Relaxed crystal structures

Mn3O5 (P2/m), relaxed in r2SCAN+U:
{"group": "P2/m", "cell": {"a": 4.758, "b": 2.819, "c": 6.554, "beta": 103.12}, "sites": [["Mn", "1h", 0.5, 0.5, 0.5], ["Mn", "2m", 0.8722, 0, 0.1745], ["O", "1b", 0, 0.5, 0], ["O", "2n", 0.6637, 0.5, 0.2565], ["O", "2m", 0.2536, 0, 0.3856]]}

Mn5O9 (C2/m), relaxed in r2SCAN+U:
{"group": "C2/m", "cell": {"a": 15.586, "b": 2.847, "c": 7.654, "beta": 123.38}, "sites": [["Mn", "2c", 0, 0, 0.5], ["Mn", "4i", 0.589, 0, -0.0081], ["Mn", "4i", 0.2719, 0, 0.36], ["O", "2a", 0, 0, 0], ["O", "4i", 0.184, 0, 0.0614], ["O", "4i", 0.6851, 0, 0.3471], ["O", "4i", 0.4809, 0, 0.3209], ["O", "4i", 0.8551, 0, 0.3845]]}

Mn3O5 (C2/m), relaxed in r2SCAN+U:
{"group": "C2/m", "cell": {"a": 9.625, "b": 2.921, "c": 7.3, "beta": 118}, "sites": [["Mn", "2c", 0, 0, 0.5], ["Mn", "4i", 0.6013, 0, 0.9076], ["O", "2a", 0, 0, 0], ["O", "4i", 0.2023, 0, 0.8359], ["O", "4i", 0.4462, 0, 0.6286]]}

Mn5O9 (P2/m), relaxed in r2SCAN+U:
{"group": "P2/m", "cell": {"a": 4.551, "b": 2.844, "c": 11.071, "beta": 97.19}, "sites": [["Mn", "1c", 0, 0, 0.5], ["Mn", "2m", 0.8598, 0, 0.1067], ["Mn", "2n", 0.4348, 0.5, 0.3037], ["O", "1b", 0, 0.5, 0], ["O", "2n", 0.6572, 0.5, 0.1662], ["O", "2m", 0.2229, 0, 0.2278], ["O", "2m", 0.6671, 0, 0.3762], ["O", "2n", 0.1755, 0.5, 0.4243]]}
